Relaxed point defects in ZrTl2O3 (Pnma)

Each is one defect in a periodic cell, named by the atoms that it adds and removes. Nearby atoms may have rearranged, and its site needn't be the most stable one. Unless it was free, the lattice is the bulk crystal's, which may come from another functional.

Tl in place of one O atom (O35Tl25Zr12, charge -3), loosely relaxed in r2SCAN:
72
Lattice="0 0 -10.1335 0 -11.8936 0 -13.1885 0 0" pbc="T T T"
O -12.481 -8.988 -9.666
Zr -11.886 -6.981 -9.652
Zr -11.908 -3.004 -9.697
O -12.559 -4.987 -9.587
O -12.67 -1.077 -9.372
Zr -11.984 -10.996 -9.32
O -2.688 -8.99 -9.241
O -2.682 -4.996 -9.131
O -2.696 -1.015 -9.078
Tl -5.219 -9.074 -8.786
Tl -5.185 -4.921 -8.828
Tl -5.174 -0.923 -8.688
Tl -8.562 -2.588 -8.18
O -10.93 -3.076 -8
Tl -8.472 -10.71 -7.792
O -11.142 -6.994 -7.838
Tl -8.738 -7.08 -7.666
Tl -2.189 -7.035 -7.595
O -11.467 -10.855 -7.493
Tl -2.049 -10.896 -7.515
Tl -2.092 -2.996 -7.518
O -4.579 -7.006 -7.441
O -4.439 -2.954 -7.308
O -4.397 -10.873 -7.169
Tl -11.609 -4.913 -6.447
O -9.126 -0.926 -6.422
Tl -11.554 -1.167 -6.285
O -9.238 -5.081 -6.22
Tl -11.763 -8.824 -6.085
O -9.37 -8.795 -5.814
O -5.917 -4.936 -5.675
Zr -5.271 -6.906 -5.59
O -5.908 -0.985 -5.582
Zr -5.301 -2.966 -5.525
Zr -5.3 -10.913 -5.404
O -5.831 -8.916 -5.367
Zr -7.968 -4.954 -4.796
Zr -8.026 -1.007 -4.839
O -7.244 -6.896 -4.724
O -7.31 -2.974 -4.74
Zr -7.875 -8.885 -4.591
O -7.327 -10.938 -4.521
O -3.781 -6.725 -4.385
O -3.977 -3.001 -4.112
O -3.994 -10.95 -3.974
Tl -1.511 -11.028 -3.715
Tl -1.378 -6.929 -3.739
Tl -1.496 -2.952 -3.644
O -9.276 -1.372 -3.424
O -8.904 -5.042 -3.071
O -8.42 -8.697 -2.73
Tl -11.208 -5.097 -2.623
Tl -4.511 -5.005 -2.592
Tl -4.419 -8.734 -2.454
Tl -11.393 -0.98 -2.499
Tl -4.621 -1.021 -2.394
O -1.985 -9.008 -2.273
Tl -10.744 -9.252 -2.203
O -2.147 -4.998 -2.185
O -2.247 -1.024 -2.124
Tl -8.291 -2.73 -1.564
Tl -6.969 -10.576 -1.417
Tl -8.041 -6.68 -1.346
O -10.756 -3.136 -1.112
O -10.493 -6.909 -0.849
Tl -9.387 -11.703 -0.391
O -0.675 -10.985 -0.391
Zr -1.272 -9.001 -0.439
O -0.701 -6.988 -0.415
Zr -1.335 -5.003 -0.387
O -0.743 -3.01 -0.444
Zr -1.369 -1.03 -0.348

Tl in place of one O atom (O35Tl25Zr12, charge +2, atomic moments summing to 0.4 μB), loosely relaxed in r2SCAN:
72
Lattice="0 0 -10.1335 0 -11.8936 0 -13.1885 0 0" pbc="T T T"
Zr -11.927 -10.828 -9.888
Zr -11.851 -6.926 -9.742
O -12.506 -8.917 -9.553
Zr -11.878 -2.932 -9.607
O -12.47 -4.939 -9.545
O -12.468 -0.887 -9.544
O -2.639 -8.903 -9.22
O -2.597 -4.928 -9.158
O -2.615 -0.894 -9.209
Tl -5.107 -8.898 -8.756
Tl -5.071 -4.911 -8.811
Tl -5.088 -0.899 -8.771
Tl -8.855 -10.891 -7.853
O -11.004 -6.981 -7.947
Tl -8.677 -2.963 -7.872
O -11.157 -2.857 -7.752
Tl -8.627 -6.845 -7.716
Tl -2.039 -10.837 -7.573
Tl -2.068 -6.926 -7.572
Tl -2.073 -2.906 -7.564
O -4.401 -6.892 -7.289
O -4.423 -2.913 -7.31
O -4.353 -10.842 -7.239
Tl -11.836 -0.497 -6.828
Tl -12.055 -5.223 -6.662
Tl -11.674 -8.863 -6.499
O -9.215 -8.998 -6.268
O -9.27 -0.924 -6.188
O -9.344 -4.78 -6.081
O -5.889 -0.925 -5.565
Zr -5.222 -10.851 -5.465
O -5.887 -8.879 -5.547
Zr -5.272 -6.883 -5.521
O -5.898 -4.897 -5.533
Zr -5.261 -2.914 -5.525
Tl -10.759 -2.876 -5.122
Zr -7.924 -8.894 -4.801
O -7.374 -6.894 -4.838
O -7.335 -2.902 -4.761
Zr -7.911 -0.912 -4.762
Zr -7.923 -4.9 -4.733
O -7.266 -10.851 -4.618
O -3.985 -6.876 -4.077
O -3.934 -2.918 -4.118
O -3.938 -10.858 -4.027
Tl -1.486 -10.86 -3.716
Tl -1.528 -6.87 -3.74
Tl -1.491 -2.942 -3.74
O -8.788 -8.835 -3.029
O -8.822 -0.979 -3.01
O -8.73 -4.889 -2.934
Tl -11.131 -8.777 -2.732
Tl -4.55 -8.852 -2.471
Tl -4.52 -4.883 -2.492
Tl -11.151 -0.99 -2.465
Tl -4.529 -0.976 -2.478
Tl -11.086 -4.911 -2.442
O -2.173 -8.843 -2.235
O -2.137 -4.886 -2.195
O -2.156 -0.999 -2.22
Tl -8.035 -10.825 -1.578
Tl -8.028 -6.922 -1.469
Tl -7.981 -2.897 -1.459
O -10.573 -10.774 -1.063
O -10.513 -6.936 -0.992
O -10.464 -2.926 -0.784
O -0.581 -10.855 -0.679
Zr -1.319 -8.861 -0.481
O -0.62 -6.906 -0.52
Zr -1.298 -0.961 -0.47
Zr -1.282 -4.914 -0.431
O -0.615 -2.921 -0.437

Tl in place of one O atom (O35Tl25Zr12, charge -2, atomic moments summing to 0.4 μB), loosely relaxed in r2SCAN:
72
Lattice="0 0 -10.1335 0 -11.8936 0 -13.1885 0 0" pbc="T T T"
O -12.473 -8.999 -9.716
Zr -11.88 -6.986 -9.671
Zr -11.886 -3 -9.71
O -12.529 -4.985 -9.641
Zr -12.012 -11.012 -9.364
O -12.686 -1.084 -9.383
O -2.688 -8.992 -9.267
O -2.668 -4.973 -9.169
O -2.718 -1.033 -9.142
Tl -5.182 -9.018 -8.866
Tl -5.185 -4.911 -8.881
Tl -5.192 -0.945 -8.792
O -10.95 -3.085 -7.986
Tl -8.595 -2.515 -8.029
O -11.148 -7.003 -7.849
Tl -2.112 -10.917 -7.566
Tl -8.812 -10.719 -7.577
Tl -8.76 -7 -7.596
Tl -2.185 -7.003 -7.622
O -11.458 -10.831 -7.531
O -4.573 -6.976 -7.482
Tl -2.129 -2.995 -7.543
O -4.485 -2.935 -7.358
O -4.486 -10.882 -7.274
Tl -11.675 -4.916 -6.439
Tl -11.736 -1.184 -6.311
Tl -11.802 -8.782 -6.085
O -9.29 -0.924 -6.142
O -9.323 -5.139 -6.049
O -9.37 -8.804 -5.767
O -5.961 -4.933 -5.717
Zr -5.287 -6.895 -5.635
Zr -5.331 -2.965 -5.572
O -5.938 -0.975 -5.583
Zr -5.307 -10.898 -5.469
O -5.883 -8.906 -5.498
Zr -7.957 -4.959 -4.723
O -7.314 -2.975 -4.689
Zr -7.988 -0.996 -4.716
Zr -7.858 -8.868 -4.557
O -7.209 -6.893 -4.637
O -7.291 -10.904 -4.529
O -3.801 -6.747 -4.424
O -3.972 -3.015 -4.19
O -3.959 -10.91 -4.077
Tl -1.379 -6.912 -3.781
Tl -1.478 -11.007 -3.743
Tl -1.496 -2.978 -3.7
O -8.959 -1.215 -3.054
O -8.801 -5.007 -2.942
O -8.382 -8.757 -2.677
Tl -11.138 -5.098 -2.614
Tl -4.503 -5.003 -2.627
Tl -11.26 -1.032 -2.553
Tl -4.394 -8.732 -2.539
Tl -4.581 -1.018 -2.505
O -1.985 -8.995 -2.302
Tl -10.728 -9.267 -2.208
O -2.14 -5.008 -2.219
O -2.222 -1.026 -2.183
Tl -6.955 -10.596 -1.406
Tl -8.169 -2.9 -1.415
Tl -8.006 -6.742 -1.276
O -10.693 -3.102 -1.104
O -10.477 -6.944 -0.86
Zr -1.273 -8.996 -0.467
O -0.707 -3.008 -0.502
O -0.685 -10.994 -0.417
O -0.699 -6.989 -0.422
Zr -1.318 -4.996 -0.424
Zr -1.374 -1.046 -0.389
Tl -9.326 -11.808 -0.281
